Relaxed structures: HfIr6Sn

The Sn and Hf atoms of HfIr6Sn were arranged in different patterns on the sites that they share. All patterns used one cell of 24 atoms with 6 of these sites, and the atoms and the lattice relaxed.

HfIr6Sn (Cmmm), P4/mmm order, relaxed in r2SCAN (VASP):
{"group": "Cmmm", "cell": {"a": 5.597, "b": 5.599, "c": 7.881}, "sites": [["Hf", "2a", 0, 0, 0], ["Ir", "2b", 0, 0.5, 0], ["Ir", "2c", 0, 0.5, 0.5], ["Ir", "8m", 0.25, 0.25, 0.2473], ["Sn", "2d", 0, 0, 0.5]]}

HfIr6Sn (Cmmm), P4/mmm order, relaxed in PBEsol (GPAW):
{"group": "Cmmm", "cell": {"a": 5.565, "b": 5.566, "c": 7.842}, "sites": [["Hf", "2a", 0, 0, 0], ["Ir", "2b", 0, 0.5, 0], ["Ir", "2c", 0, 0.5, 0.5], ["Ir", "8m", 0.25, 0.25, 0.2477], ["Sn", "2d", 0, 0, 0.5]]}

HfIr6Sn (Cmmm), Cmmm order, relaxed in PBEsol (GPAW):
{"group": "Cmmm", "cell": {"a": 5.563, "b": 16.689, "c": 7.847}, "sites": [["Hf", "2d", 0, 0, 0.5], ["Hf", "4i", 0, 0.3312, 0], ["Ir", "2b", 0, 0.5, 0], ["Ir", "2c", 0, 0.5, 0.5], ["Ir", "4i", 0, 0.1672, 0], ["Ir", "4j", 0, 0.1666, 0.5], ["Ir", "8m", 0.25, 0.25, 0.2491], ["Ir", "16r", 0.2496, 0.0831, 0.2491], ["Sn", "2a", 0, 0, 0], ["Sn", "4j", 0, 0.3359, 0.5]]}

HfIr6Sn (Amm2), relaxed in PBEsol (GPAW):
{"group": "Amm2", "cell": {"a": 7.844, "b": 5.566, "c": 16.688}, "sites": [["Hf", "2a", 0, 0, 0.3322], ["Hf", "2a", 0, 0, 0.6665], ["Hf", "2b", 0.5, 0, 0.3344], ["Ir", "2a", 0, 0, 0.1678], ["Ir", "2a", 0, 0, 0.4995], ["Ir", "2a", 0, 0, 0.8329], ["Ir", "2b", 0.5, 0, 0.1674], ["Ir", "2b", 0.5, 0, 0.4995], ["Ir", "2b", 0.5, 0, 0.8332], ["Ir", "8f", 0.2487, 0.249, 0.4158], ["Ir", "8f", 0.2492, 0.2487, 0.5837], ["Ir", "8f", 0.2494, 0.2497, 0.2502], ["Sn", "2a", 0, 0, 0.0021], ["Sn", "2b", 0.5, 0, 0.6668], ["Sn", "2b", 0.5, 0, 0.9987]]}
